Relaxed point defects in SiTeS (Cc)

Each is one defect in a periodic cell, named by the atoms that it adds and removes. Nearby atoms may have rearranged, and its site needn't be the most stable one. Unless it was free, the lattice is the bulk crystal's, which may come from another functional.

One S vacancy (S15Si16Te16, charge +2), loosely relaxed in r2SCAN+rVV10:
47
Lattice="-7.327 0 -9.3167 -8.3117 8.7945 -0.1913 8.3117 8.7945 0.1913" pbc="T T T"
S -9.596 5.742 -8.247
Te -9.491 9.797 -8.219
S -5.448 10.117 -8.159
Te -5.483 5.612 -8.146
Te -5.26 14.175 -8.082
S -1.439 5.72 -7.992
Te -1.374 9.819 -7.992
Si -9.643 7.563 -7.1
Si -5.411 11.92 -6.99
Si -1.352 7.538 -6.851
Si -5.324 3.862 -6.464
Te -11.969 7.825 -6.108
S -3.499 2.973 -6.018
Te -7.687 12.192 -5.928
Te -7.653 3.366 -5.813
S -7.913 7.455 -5.821
S 0.503 7.478 -5.779
S -3.653 11.814 -5.757
Te -3.575 7.765 -5.689
Si -3.631 1.206 -4.7
Si -7.901 5.633 -4.694
Si 0.594 5.644 -4.632
Si -3.654 10.009 -4.595
S -6.063 5.687 -3.56
S -1.836 1.337 -3.527
Te -1.639 5.44 -3.47
Te -5.936 9.791 -3.547
S 2.367 5.772 -3.44
Te 2.443 9.86 -3.38
S -1.901 10.137 -3.366
Te -1.833 14.198 -3.428
Si -5.887 7.54 -2.458
Si -1.769 3.194 -2.414
Si 2.406 7.598 -2.298
Si -1.881 11.97 -2.238
Te -4.016 3.383 -1.292
S -4.107 7.432 -1.283
S 0.018 2.846 -1.201
Te 0.146 7.806 -1.197
S 4.192 7.486 -1.101
S -0.057 11.881 -1.103
Te -4.179 12.186 -1.145
Te 0.21 16.311 -0.939
Si -0.55 0.954 -0.493
Si -4.034 5.601 -0.136
Si 0.081 10.024 -0.006
Si 4.162 5.685 0.065

One S vacancy (S15Si16Te16, charge -2), loosely relaxed in r2SCAN+rVV10:
47
Lattice="-7.327 0 -9.3167 -8.3117 8.7945 -0.1913 8.3117 8.7945 0.1913" pbc="T T T"
Si -3.164 5.655 -9.212
Si -7.069 1.203 -9.061
S -9.733 5.741 -8.222
Te -9.553 9.811 -8.226
S -1.353 5.753 -8.061
Te -1.283 9.742 -8.137
S -5.538 10.149 -8.142
Te -5.424 14.209 -8.133
Te -5.298 5.475 -7.994
Si -5.183 2.955 -7.207
Si -9.677 7.57 -7.088
Si -5.481 11.974 -6.988
Si -1.339 7.6 -6.94
Te -7.595 3.349 -6.056
Te -11.969 7.944 -6.07
S -7.93 7.434 -5.864
Te -7.75 12.2 -5.89
Te -3.586 7.775 -5.781
S -3.691 11.846 -5.816
S 0.446 7.484 -5.714
S -3.634 3.218 -5.524
Si -7.784 5.503 -4.846
Si -3.65 10.009 -4.676
Si -3.559 1.344 -4.606
Si 0.511 5.657 -4.585
S -6.004 5.727 -3.646
Te -5.896 9.794 -3.563
S -1.894 10.132 -3.454
Te -1.734 14.16 -3.516
Te -1.693 5.422 -3.434
S 2.293 5.754 -3.395
Te 2.444 9.823 -3.376
S -1.845 1.295 -3.327
Si -6.038 7.522 -2.455
Si -1.717 3.169 -2.256
Si 2.363 7.586 -2.252
Si -1.869 11.97 -2.332
Te -8.261 7.777 -1.394
S -4.216 7.438 -1.278
Te -4.052 3.398 -1.243
Te -4.126 12.195 -1.215
S 4.166 7.443 -1.114
Te 0.099 7.777 -1.124
S -0.071 11.866 -1.143
S -0.008 3.052 -1.038
Si -4.161 5.624 -0.132
Si 0.017 10.024 -0.028

One S vacancy (S15Si16Te16, charge +1, atomic moments summing to 0.5 μB), loosely relaxed in r2SCAN+rVV10:
47
Lattice="-7.327 0 -9.3167 -8.3117 8.7945 -0.1913 8.3117 8.7945 0.1913" pbc="T T T"
Si -7.251 1.161 -9.313
S -9.663 5.699 -8.243
Te -9.518 9.773 -8.248
S -5.487 10.099 -8.162
Te -5.348 14.161 -8.164
Te -5.454 5.617 -8.136
S -1.399 5.752 -7.992
Te -1.2 9.816 -8.02
Si -9.692 7.535 -7.125
Si -5.433 11.93 -7.018
Si -1.288 7.592 -6.86
Si -5.348 3.853 -6.468
Te -12.023 7.81 -6.141
S -3.538 2.927 -6.044
Te -7.698 12.149 -5.92
Te -7.684 3.366 -5.827
S -7.973 7.453 -5.835
S -3.661 11.837 -5.807
S 0.522 7.437 -5.723
Te -3.537 7.775 -5.731
Si -3.622 1.177 -4.688
Si -7.925 5.633 -4.697
Si 0.564 5.593 -4.603
Si -3.639 10.027 -4.646
S -6.076 5.71 -3.595
Te -5.89 9.797 -3.554
S -1.835 1.288 -3.527
Te -1.694 5.371 -3.511
S 2.338 5.732 -3.398
Te 2.436 9.84 -3.392
S -1.89 10.156 -3.41
Te -1.849 14.203 -3.405
Si -1.756 3.127 -2.371
Si -5.935 7.548 -2.438
Si 2.37 7.575 -2.29
Si -1.891 11.964 -2.251
Te -4.03 3.325 -1.279
S -4.13 7.403 -1.29
Te -8.201 7.717 -1.332
S 0.007 2.993 -1.156
Te 0.096 7.791 -1.216
S 4.144 7.499 -1.071
S -0.074 11.884 -1.102
Te -4.171 12.194 -1.137
Si -4.089 5.564 -0.161
Si 0.057 10.011 -0.028
Si 4.195 5.689 0.091

One S vacancy (S15Si16Te16, charge -1, atomic moments summing to 0.6 μB), relaxed in r2SCAN+rVV10:
47
Lattice="-7.327 0 -9.3167 -8.3117 8.7945 -0.1913 8.3117 8.7945 0.1913" pbc="T T T"
Si -3.168 5.623 -9.203
Si -7.011 1.37 -9.096
S -9.704 5.735 -8.214
Te -9.549 9.811 -8.197
Te -5.403 14.194 -8.159
S -1.346 5.747 -8.068
S -5.529 10.127 -8.15
Te -5.354 5.43 -8.022
Te -1.137 9.806 -8.05
Si -5.493 2.986 -7.2
Si -9.671 7.565 -7.08
Si -5.455 11.962 -7.013
Si -1.284 7.587 -6.936
Te -11.968 7.831 -6.05
Te -7.739 3.397 -5.936
S -7.917 7.467 -5.853
Te -7.717 12.176 -5.901
S -3.743 3.055 -5.778
Te -3.548 7.789 -5.826
S -3.659 11.852 -5.842
S 0.478 7.445 -5.705
Si -7.803 5.594 -4.763
Si -3.624 1.256 -4.666
Si -3.622 10.023 -4.703
Si 0.518 5.615 -4.575
S -6.007 5.751 -3.592
Te -5.864 9.804 -3.583
Te -1.742 5.372 -3.509
S -1.87 10.152 -3.475
S -1.86 1.306 -3.435
S 2.279 5.736 -3.357
Te 2.427 9.809 -3.361
Te -1.736 14.23 -3.405
Si -5.951 7.566 -2.429
Si -1.759 3.149 -2.308
Si -1.853 11.974 -2.323
Si 2.336 7.575 -2.224
S -4.127 7.431 -1.286
Te -8.135 7.888 -1.256
Te -4.051 3.38 -1.239
Te -4.127 12.18 -1.221
S 0.002 3.118 -1.111
Te 0.059 7.767 -1.138
S -0.066 11.847 -1.131
S 4.119 7.452 -1.04
Si -4.126 5.617 -0.131
Si 0.012 10.003 -0.017

One Te vacancy (S16Si16Te15, charge +2), loosely relaxed in r2SCAN+rVV10:
47
Lattice="-7.327 0 -9.3167 -8.3117 8.7945 -0.1913 8.3117 8.7945 0.1913" pbc="T T T"
Si -7.289 1.283 -9.258
Si -11.487 5.63 -9.335
S -5.465 10.107 -8.374
Te -5.477 14.195 -8.205
Te -5.42 5.464 -8.108
S -1.364 5.744 -8.096
S -5.517 1.446 -8.04
Te -1.22 9.834 -7.979
S -9.832 5.525 -7.93
Si -5.46 11.93 -7.161
Si -5.485 3.27 -6.909
Si -1.309 7.557 -6.922
Te -12.045 8.134 -6.335
Si -10.028 6.713 -6.171
Te -7.742 12.022 -6.057
S -3.702 11.836 -5.925
S 0.492 7.357 -5.757
Te -3.585 7.756 -5.826
S -3.733 3.203 -5.651
Te -7.706 3.468 -5.734
S -8.091 7.516 -5.735
Si -3.676 10.015 -4.78
Si 0.547 5.475 -4.698
Si -3.628 1.359 -4.578
Si -7.633 5.718 -4.625
Te -5.876 9.818 -3.574
S -1.865 10.183 -3.62
Te -1.646 5.381 -3.478
S 2.337 5.634 -3.496
Te -1.696 14.362 -3.478
S -1.876 1.311 -3.386
S -5.896 5.803 -3.43
Te 2.327 9.724 -3.295
Si -1.929 11.948 -2.448
Si -1.754 3.182 -2.285
Si 2.231 7.366 -2.267
Si -5.816 7.66 -2.306
Te -0.056 7.872 -1.268
Te -4.014 3.415 -1.207
Te -8.105 7.838 -1.229
S -0.176 12.009 -1.168
Te -4.089 12.093 -1.184
S 0.032 3.084 -1.117
S 4.01 7.401 -1.075
S -4.03 7.496 -1.097
Si 0.916 10.184 -0.963
Si 4.157 5.582 0.089

One Te vacancy (S16Si16Te15, charge -2), loosely relaxed in r2SCAN+rVV10:
47
Lattice="-7.327 0 -9.3167 -8.3117 8.7945 -0.1913 8.3117 8.7945 0.1913" pbc="T T T"
Si -11.438 5.549 -9.398
Si -7.339 1.216 -9.302
Si -7.578 10.261 -9.078
S -5.492 10.248 -8.204
S -5.555 1.309 -8.119
Te -5.38 5.347 -8.136
S -9.76 5.551 -8.144
Te -5.386 14.226 -8.098
S -1.376 5.756 -8
Te -1.273 9.823 -7.986
Si -9.404 7.72 -7.58
Si -5.451 3.131 -6.96
Si -5.47 11.97 -7.001
Si -1.361 7.577 -6.858
S -7.747 7.428 -6.074
Te -11.694 7.8 -6.143
Te -7.789 12.142 -5.935
S -3.666 2.994 -5.792
Te -7.684 3.386 -5.825
Te -3.643 7.829 -5.798
S 0.411 7.431 -5.654
S -3.743 11.917 -5.713
Si -7.778 5.715 -4.84
Si -3.612 1.104 -4.723
Si 0.492 5.564 -4.553
Si -3.639 10.061 -4.637
Te -1.739 14.252 -3.571
S -1.853 1.322 -3.478
S -6.049 5.763 -3.525
Te -5.882 9.82 -3.502
S -1.847 10.169 -3.484
Te -1.741 5.4 -3.421
S 2.276 5.743 -3.359
Te 2.458 9.737 -3.368
Si -5.943 7.575 -2.382
Si -1.65 12.044 -2.368
Si -1.872 3.138 -2.337
Si 2.231 7.543 -2.157
S 0.168 11.85 -1.358
Te -8.244 7.784 -1.321
S -4.163 7.429 -1.188
S -0.107 3.059 -1.096
S 4.1 7.369 -1.06
Te -3.861 12.071 -1.101
Te 4.153 12.154 -1.117
Te 0.043 7.86 -0.944
Si 4.197 5.558 0.091

One Te vacancy (S16Si16Te15, charge +1, atomic moments summing to 0.5 μB), loosely relaxed in r2SCAN+rVV10:
47
Lattice="-7.327 0 -9.3167 -8.3117 8.7945 -0.1913 8.3117 8.7945 0.1913" pbc="T T T"
Si -7.309 1.278 -9.305
Si -3.21 5.535 -9.164
S -9.552 5.987 -8.379
S -5.301 10.14 -8.323
Te -5.267 14.255 -8.16
S -5.575 1.431 -8.049
Te -5.465 5.473 -8.049
S -1.393 5.733 -8.044
Te -1.256 9.823 -8.041
Si -5.347 11.974 -7.143
Si -5.575 3.249 -6.902
Si -1.303 7.574 -6.92
Si -10.08 6.538 -6.347
Te -12.159 8.021 -6.156
Te -7.682 12.084 -6.138
S 0.516 7.391 -5.775
Te -3.56 7.788 -5.787
S -3.643 11.873 -5.833
S -8.2 7.427 -5.722
S -3.82 3.201 -5.645
Te 0.49 12.222 -5.582
Si 0.561 5.506 -4.721
Si -3.639 10.037 -4.705
Si -3.642 1.332 -4.613
Si -7.794 5.651 -4.596
Te -5.911 9.819 -3.649
S -1.862 1.322 -3.454
Te -1.649 5.389 -3.539
S 2.303 5.615 -3.454
S -5.988 5.775 -3.492
S -1.881 10.154 -3.463
Te -1.767 14.259 -3.296
Te 2.338 9.738 -3.22
Si -1.732 3.182 -2.361
Si -5.914 7.645 -2.411
Si -1.894 11.946 -2.292
Si 2.239 7.361 -2.236
Te -3.969 3.453 -1.269
S -4.087 7.545 -1.294
Te -8.164 7.82 -1.259
S 0.031 3.084 -1.16
Te 0.001 7.87 -1.161
Te -4.087 12.026 -1.06
S 4.015 7.338 -1.042
S -0.134 11.966 -1.019
Si 0.985 10.165 -0.879
Si -4.022 5.702 -0.174

One Te vacancy (S16Si16Te15, charge -1, atomic moments summing to 0.6 μB), loosely relaxed in r2SCAN+rVV10:
47
Lattice="-7.327 0 -9.3167 -8.3117 8.7945 -0.1913 8.3117 8.7945 0.1913" pbc="T T T"
Si -11.425 5.615 -9.391
Si -7.322 1.22 -9.29
Si -7.575 9.964 -9.094
S -9.667 5.754 -8.219
S -5.537 1.323 -8.108
Te -5.372 5.372 -8.13
S -5.587 10.125 -8.136
Te -5.378 14.205 -8.091
S -1.373 5.741 -8.023
Te -1.261 9.811 -7.986
Si -9.351 7.834 -7.445
Si -5.458 3.156 -6.968
Si -5.501 11.932 -7.01
Si -1.354 7.561 -6.874
Te -11.637 7.893 -6.177
S -7.716 7.476 -6.007
Te -7.714 3.404 -5.861
Te -7.787 12.144 -5.933
S -3.671 3.066 -5.786
Te -3.625 7.781 -5.793
S -3.735 11.853 -5.781
S 0.422 7.43 -5.675
Si -7.789 5.697 -4.822
Si -3.587 1.196 -4.711
Si -3.647 10.02 -4.658
Si 0.494 5.575 -4.572
S -1.842 1.343 -3.456
S -6.052 5.756 -3.536
Te -5.894 9.822 -3.528
S -1.861 10.144 -3.488
Te -1.737 14.22 -3.52
Te -1.734 5.401 -3.423
S 2.309 5.74 -3.42
Te 2.477 9.769 -3.389
Si -5.965 7.581 -2.402
Si -1.844 3.155 -2.304
Si -1.747 11.982 -2.332
Si 2.314 7.544 -2.231
Te -8.243 7.795 -1.317
S -4.187 7.465 -1.202
Te -3.991 12.095 -1.164
S -0.073 3.064 -1.086
S 4.124 7.397 -1.066
Te 0.068 7.759 -1.096
S -0.031 11.762 -1.125
Te 4.188 12.182 -1.047
Si 4.194 5.572 0.078

One Si vacancy (S16Si15Te16, charge -4), loosely relaxed in r2SCAN+rVV10:
47
Lattice="-7.327 0 -9.3167 -8.3117 8.7945 -0.1913 8.3117 8.7945 0.1913" pbc="T T T"
Si -7.384 9.985 -9.287
Si -3.109 5.617 -9.195
Te -5.58 14.267 -8.27
S -5.171 1.393 -8.17
S -9.878 5.736 -8.157
Te -0.824 9.673 -8.154
Te -9.665 9.817 -8.216
S -5.599 10.141 -8.122
Te -5.291 5.384 -8.024
S -1.352 5.731 -8.012
Si -9.729 7.572 -7.054
Si -5.343 3.01 -7.038
Si -1.31 7.678 -6.965
Si -5.432 12.042 -7.043
Te -7.753 3.353 -6.109
S -7.902 7.414 -5.951
S -3.565 11.835 -5.971
Te -3.569 7.764 -5.781
Te -7.665 12.173 -5.844
S 0.434 7.421 -5.663
Te -3.627 16.64 -5.697
S -3.819 3.172 -5.481
Si -7.728 5.517 -4.856
Si -3.64 10.035 -4.79
Si -3.641 1.283 -4.524
Si 0.464 5.615 -4.539
S -5.879 5.706 -3.832
Te -1.802 5.396 -3.579
Te -5.824 9.78 -3.578
S -1.88 10.16 -3.534
Te -1.614 14.248 -3.404
S -1.908 1.367 -3.307
S 2.242 5.72 -3.305
Te 2.375 9.776 -3.285
Si -5.982 7.463 -2.512
Si -1.844 11.979 -2.395
Si -1.713 3.263 -2.176
Si 2.303 7.541 -2.167
S -4.075 7.351 -1.44
Te -4.096 12.208 -1.291
Te -7.946 7.894 -1.242
Te 0.019 7.731 -1.068
S -0.101 11.796 -1.135
S -0.105 3.172 -1.011
S 4.108 7.468 -1.013
Te 4.215 12.182 -0.991
Si -4.248 5.649 -0.178

One Si vacancy (S16Si15Te16, charge -3, atomic moments summing to 0.6 μB), loosely relaxed in r2SCAN+rVV10:
47
Lattice="-7.327 0 -9.3167 -8.3117 8.7945 -0.1913 8.3117 8.7945 0.1913" pbc="T T T"
Si -7.378 10.013 -9.298
Si -3.104 5.616 -9.214
Te -0.614 9.636 -8.331
S -5.172 1.367 -8.186
S -9.805 5.759 -8.178
Te -9.644 9.829 -8.217
Te -5.297 5.376 -8.065
S -5.601 10.156 -8.107
Te -5.481 14.237 -8.118
S -1.342 5.7 -8.02
Si -5.33 3.007 -7.072
Si -9.705 7.59 -7.054
Si -1.228 7.646 -7.017
Si -5.486 12.004 -6.976
Te -7.721 3.337 -6.085
S -7.875 7.434 -5.948
Te -3.531 7.839 -5.918
S -3.652 11.842 -5.866
Te -7.733 12.177 -5.824
S 0.471 7.433 -5.672
Te -3.616 16.63 -5.703
S -3.812 3.187 -5.52
Si -7.737 5.534 -4.878
Si -3.647 10.008 -4.721
Si -3.632 1.295 -4.562
Si 0.464 5.637 -4.519
S -5.95 5.752 -3.731
Te -1.8 5.44 -3.527
Te -5.863 9.794 -3.547
S -1.864 10.127 -3.517
Te -1.671 14.176 -3.519
S -1.902 1.398 -3.344
S 2.242 5.733 -3.292
Te 2.389 9.795 -3.309
Si -6.051 7.515 -2.436
Si -1.831 11.96 -2.386
Si -1.718 3.269 -2.197
Si 2.323 7.567 -2.171
S -4.198 7.411 -1.307
Te -4.086 12.207 -1.296
Te 0.063 16.524 -1.155
Te 0.042 7.751 -1.064
S -0.078 11.832 -1.139
S -0.107 3.103 -1.021
S 4.136 7.464 -1.026
Te 4.224 12.18 -0.987
Si -4.216 5.625 -0.125

One interstitial S atom (S17Si16Te16, charge -2), loosely relaxed in r2SCAN+rVV10:
49
Lattice="-7.327 0 -9.3167 -8.3117 8.7945 -0.1913 8.3117 8.7945 0.1913" pbc="T T T"
Si -11.493 5.694 -9.375
Si -3.137 5.576 -9.157
Si -7.475 1.345 -9.131
Te -9.301 9.704 -8.396
S -9.658 5.77 -8.299
S -5.355 10.135 -8.162
Te -5.347 5.355 -8.023
Te -5.384 14.257 -8.001
S -5.771 1.386 -7.9
S -1.373 5.77 -7.947
Te -1.456 9.827 -7.926
Si -9.563 7.565 -7.081
Si -5.489 11.95 -7.001
S -3.189 2.43 -6.795
Si -1.393 7.585 -6.799
Si -5.259 3.224 -6.635
Te -7.869 3.528 -5.972
Te -7.828 12.141 -6.049
S -7.778 7.469 -5.893
Te -11.672 7.843 -5.813
Te -3.675 7.77 -5.68
S -3.782 11.868 -5.693
S 0.421 7.448 -5.643
Si -3.594 1.616 -4.825
Si -7.881 5.658 -4.727
Si 0.515 5.54 -4.614
Si -3.7 10.02 -4.573
S -4.768 3.495 -4.512
S -1.883 1.488 -3.478
Te -1.73 5.44 -3.484
Te -5.963 9.918 -3.466
S 2.302 5.491 -3.443
S -6.204 5.875 -3.366
Te 2.517 9.603 -3.428
S -1.887 10.113 -3.44
Te -1.787 14.219 -3.355
Si 2.443 7.364 -2.351
Si -1.849 3.243 -2.285
Si -6.145 7.71 -2.282
Si -1.726 11.947 -2.292
Te -4.118 3.451 -1.172
Te 0.239 7.634 -1.152
S 0.148 11.745 -1.24
S 4.175 7.328 -1.076
S -4.319 7.561 -1.14
Te -3.976 12.118 -1.123
S -0.149 3.166 -0.979
Te -0.097 16.727 -1.029
Si 0.269 9.891 -0.13

One interstitial S atom (S17Si16Te16, charge -1, atomic moments summing to 0.6 μB), loosely relaxed in r2SCAN+rVV10:
49
Lattice="-7.327 0 -9.3167 -8.3117 8.7945 -0.1913 8.3117 8.7945 0.1913" pbc="T T T"
Si -11.51 5.625 -9.387
Si -3.129 5.62 -9.176
Si -7.381 1.305 -9.13
Te -9.5 9.656 -8.449
S -9.699 5.717 -8.256
S -5.49 10.12 -8.106
Te -5.342 5.384 -8.044
S -1.359 5.779 -7.974
Te -5.412 14.231 -8.026
S -5.627 1.375 -7.93
Te -1.35 9.828 -7.898
Si -9.632 7.528 -7.077
Si -5.504 11.958 -6.968
Si -1.372 7.575 -6.797
S -3.013 2.612 -6.675
Si -5.272 3.224 -6.726
Te -7.831 3.501 -5.964
Te -7.812 12.128 -5.96
S -7.83 7.491 -5.917
Te -11.783 7.845 -5.865
Te -3.653 7.766 -5.695
S -3.754 11.855 -5.726
S 0.426 7.43 -5.624
Si -3.551 1.518 -4.814
Si -7.876 5.664 -4.764
S -4.608 3.505 -4.641
Si 0.504 5.545 -4.567
Si -3.681 10.018 -4.591
S -1.864 1.429 -3.452
Te -5.931 9.885 -3.462
Te -1.718 5.413 -3.411
S 2.297 5.57 -3.395
S -6.183 5.846 -3.435
Te 2.497 9.645 -3.428
S -1.876 10.145 -3.446
Te -1.782 14.242 -3.395
Si -1.835 3.191 -2.251
Si 2.388 7.437 -2.299
Si -6.097 7.663 -2.315
Si -1.771 11.984 -2.312
S -4.273 7.472 -1.187
S 0.064 11.826 -1.186
Te -4.027 12.17 -1.167
S 4.144 7.4 -1.056
Te 0.142 7.713 -1.143
S -0.111 3.13 -0.971
Te 4.181 12.171 -0.985
Te -0.028 16.682 -1.008
Si 0.145 9.976 -0.09

One interstitial S atom (S17Si16Te16, charge -3, atomic moments summing to 0.5 μB), loosely relaxed in r2SCAN+rVV10:
49
Lattice="-7.327 0 -9.3167 -8.3117 8.7945 -0.1913 8.3117 8.7945 0.1913" pbc="T T T"
Si -11.505 5.69 -9.36
Si -3.119 5.567 -9.172
Si -7.461 1.339 -9.117
Te -9.275 9.687 -8.394
S -9.69 5.773 -8.27
S -5.365 10.158 -8.185
Te -5.316 5.346 -8.028
Te -5.409 14.263 -8.003
S -5.771 1.365 -7.884
S -1.364 5.779 -7.945
Te -1.454 9.823 -7.928
Si -9.614 7.575 -7.037
Si -5.506 11.952 -7.009
S -3.151 2.491 -6.827
Si -1.394 7.586 -6.794
Si -5.231 3.234 -6.617
Te -7.844 12.136 -6.052
Te -7.854 3.54 -5.978
S -7.766 7.477 -5.937
Te -11.682 7.802 -5.724
Te -3.689 7.775 -5.695
S -3.804 11.868 -5.691
S 0.412 7.45 -5.622
Si -3.586 1.627 -4.866
Si -7.888 5.681 -4.763
Si 0.505 5.535 -4.596
Si -3.698 10.019 -4.571
S -4.773 3.493 -4.486
S -1.877 1.498 -3.484
Te -1.744 5.442 -3.48
Te -5.961 9.932 -3.461
S 2.27 5.48 -3.405
S -6.209 5.886 -3.393
Te 2.522 9.543 -3.392
S -1.886 10.105 -3.445
Te -1.8 14.218 -3.411
Si -1.854 3.238 -2.288
Si 2.405 7.357 -2.297
Si -6.156 7.713 -2.294
Si -1.694 11.963 -2.315
S 0.237 11.76 -1.37
Te -4.123 3.453 -1.172
S 4.206 7.298 -1.113
S -4.343 7.557 -1.135
Te -3.928 12.092 -1.083
S -0.165 3.169 -0.956
Te 0.231 7.597 -1.04
Te -0.106 16.73 -1.048
Si 0.274 9.937 -0.198

One interstitial Te atom (S16Si16Te17, charge -2), loosely relaxed in r2SCAN+rVV10:
49
Lattice="-7.327 0 -9.3167 -8.3117 8.7945 -0.1913 8.3117 8.7945 0.1913" pbc="T T T"
Si -7.308 10.052 -9.223
S -9.817 5.886 -8.289
S -5.495 1.367 -8.181
Te -5.318 5.404 -8.233
Te -9.57 10.053 -8.158
Te -1.103 9.53 -8.094
S -1.264 5.508 -8.018
S -5.519 10.102 -8.04
Te -5.408 14.18 -7.9
Si -9.896 7.727 -7.21
Si -5.606 3.189 -7.068
Si -1.074 7.351 -6.88
Si -5.393 11.935 -6.887
Te -7.978 3.37 -6.276
S -8.194 7.615 -5.986
Te -3.356 7.744 -5.856
S -3.511 11.791 -5.854
Te -3.797 16.66 -5.795
S -3.922 3.134 -5.72
Te -7.609 12.08 -5.662
S 0.623 7.3 -5.581
Si -7.899 5.623 -5.175
S -5.953 6.064 -4.78
Si -3.421 9.969 -4.714
Si -3.73 1.273 -4.634
Si 0.604 5.524 -4.378
S -1.865 1.396 -3.608
Te -5.642 9.784 -3.632
S -1.66 10.123 -3.496
Te -1.625 14.2 -3.482
Te -1.721 5.386 -3.387
S 2.376 5.756 -3.186
Te 2.409 9.877 -3.191
Te -5.029 5.105 -2.415
Si -1.711 11.956 -2.363
Si -5.654 7.612 -2.307
Si -1.797 3.091 -2.245
Si 2.37 7.607 -2.096
Te -8.121 7.779 -1.577
Te -4.036 12.181 -1.366
S 0.139 2.956 -1.318
S 0.002 11.88 -1.06
Te 0.062 7.812 -1.037
S 4.179 7.477 -0.931
S -4.532 8.033 -0.508
Te 4.665 11.729 -0.454
Si 0.13 1.146 -0.156
Si -4.291 5.918 -0.135
Si 4.297 5.556 0.078

One interstitial Te atom (S16Si16Te17, charge -1, atomic moments summing to 0.5 μB), loosely relaxed in r2SCAN+rVV10:
49
Lattice="-7.327 0 -9.3167 -8.3117 8.7945 -0.1913 8.3117 8.7945 0.1913" pbc="T T T"
Si -7.343 10.076 -9.252
S -9.805 5.875 -8.277
S -5.388 1.347 -8.196
Te -5.335 5.413 -8.19
Te -9.611 10.038 -8.198
S -1.283 5.565 -8.042
Te -0.975 9.587 -8.017
S -5.568 10.135 -8.047
Te -5.406 14.202 -7.943
Si -9.871 7.73 -7.225
Si -5.515 3.172 -7.071
Si -1.144 7.371 -6.869
Si -5.426 11.965 -6.895
Te -7.857 3.387 -6.151
S -8.127 7.628 -6.031
Te -3.418 7.756 -5.866
S -3.541 11.799 -5.865
S -3.814 3.121 -5.756
Te -3.757 16.657 -5.792
Te -7.642 12.117 -5.677
S 0.552 7.333 -5.578
Si -7.918 5.683 -5.12
Si -3.471 9.988 -4.713
Si -3.701 1.275 -4.631
S -5.981 6.177 -4.516
Si 0.567 5.549 -4.365
Te -5.678 9.798 -3.603
S -1.87 1.359 -3.529
S -1.7 10.142 -3.508
Te -1.682 14.223 -3.521
Te -1.756 5.373 -3.339
S 2.364 5.803 -3.217
Te 2.418 9.9 -3.219
Te -5.071 4.754 -2.438
Si -5.716 7.519 -2.437
Si -1.745 11.975 -2.384
Si -1.764 3.078 -2.218
Si 2.359 7.645 -2.106
Te -8.117 7.709 -1.537
Te -4.067 12.234 -1.39
S 0.158 2.936 -1.274
Te 0.055 7.827 -1.051
S -0.037 11.906 -1.084
S 4.166 7.522 -0.933
S -4.383 7.88 -0.76
Te 4.644 11.752 -0.387
Si -4.259 5.806 -0.179
Si 0.224 1.105 -0.14
Si 4.266 5.604 0.068

One interstitial Si atom (S16Si17Te16, charge +4), relaxed in r2SCAN+rVV10:
49
Lattice="-7.327 0 -9.3167 -8.3117 8.7945 -0.1913 8.3117 8.7945 0.1913" pbc="T T T"
Si -7.276 1.267 -9.278
Si -7.374 9.988 -9.248
Si -3.171 5.671 -9.147
Te -5.308 14.214 -8.296
S -9.598 5.727 -8.241
Te -9.617 9.806 -8.163
S -5.518 10.019 -8.152
S -5.5 1.467 -8.116
S -1.341 5.755 -8.001
Te -1.25 9.82 -8.011
Te -5.351 5.588 -7.897
Si -5.369 11.948 -7.163
Si -9.683 7.539 -7.049
Si -5.53 3.243 -6.902
Si -1.175 7.578 -6.903
Te -7.629 12.201 -6.06
S -3.579 11.849 -5.954
S -7.922 7.472 -5.835
Te -3.669 16.515 -5.838
S -3.738 3.035 -5.73
S 0.571 7.513 -5.661
Te 0.501 12.187 -5.637
Te -3.379 7.713 -5.415
Si -3.667 1.153 -4.679
Si -7.848 5.633 -4.717
Si 0.701 5.604 -4.693
Si -3.773 10.15 -4.707
Te -1.671 5.187 -3.739
S -6.01 5.781 -3.6
Te -6.006 9.938 -3.631
S -1.832 1.262 -3.534
S -2.007 10.168 -3.397
S 2.331 5.641 -3.33
Te 2.392 9.807 -3.33
Te -1.774 14.23 -3.347
Si -2.161 7.737 -2.891
Si -5.958 7.665 -2.584
Si -1.823 2.999 -2.299
Si 2.361 7.526 -2.307
Si -1.849 12.051 -2.141
S -3.969 7.501 -1.453
Te -4.104 3.38 -1.349
Te -8.073 7.794 -1.238
S -0.07 3.099 -1.102
Te -0.026 7.656 -1.119
S 0.017 11.749 -1.141
Te -4.136 12.207 -1.103
S 4.006 7.523 -0.946
Si -3.964 5.575 -0.184

One interstitial Si atom (S16Si17Te16, charge +2), relaxed in r2SCAN+rVV10:
49
Lattice="-7.327 0 -9.3167 -8.3117 8.7945 -0.1913 8.3117 8.7945 0.1913" pbc="T T T"
Si -7.361 1.207 -9.088
Si -3.18 5.624 -9.129
S -9.562 5.76 -8.387
Te -9.485 9.829 -8.31
S -5.432 10.164 -8.219
Te -5.275 14.213 -8.146
Te -5.449 5.443 -8.042
S -5.55 1.357 -7.948
S -1.421 5.714 -7.889
Te -1.351 9.82 -7.899
Si -9.568 7.59 -7.209
Si -5.39 11.949 -7.033
Si -5.496 3.225 -6.874
Si -1.365 7.544 -6.776
Te -11.83 7.82 -6.123
Te -7.675 12.233 -6.003
S -7.841 7.425 -5.946
S -3.676 11.781 -5.754
S -3.657 3.123 -5.704
S 0.463 7.535 -5.645
Te -3.66 7.725 -5.637
Te 0.525 12.133 -5.597
Si -8.063 5.616 -4.83
Si -3.508 1.201 -4.694
Si 0.764 5.648 -4.656
Si -3.729 10.018 -4.525
Si -4.032 5.482 -3.646
S -1.691 1.261 -3.54
S 2.522 5.759 -3.453
Te -6.035 9.886 -3.499
Te -1.964 14.228 -3.494
Te 2.563 9.785 -3.377
S -6.519 5.743 -3.297
S -1.959 10.13 -3.344
Te -1.265 5.396 -3.148
Si -6.177 7.681 -2.358
Si -1.672 3.027 -2.336
Si -1.869 12.017 -2.284
Si 2.47 7.553 -2.236
S -4.106 7.154 -1.733
Te -4.06 3.373 -1.455
Te 0.192 7.83 -1.168
S 0.002 11.923 -1.215
Te -4.105 12.183 -1.106
S -0.072 3.017 -0.938
S 4.175 7.457 -0.942
Te 0.005 16.567 -0.883
Si -4.036 5.56 -0.169
Si 0.109 10.088 -0.095
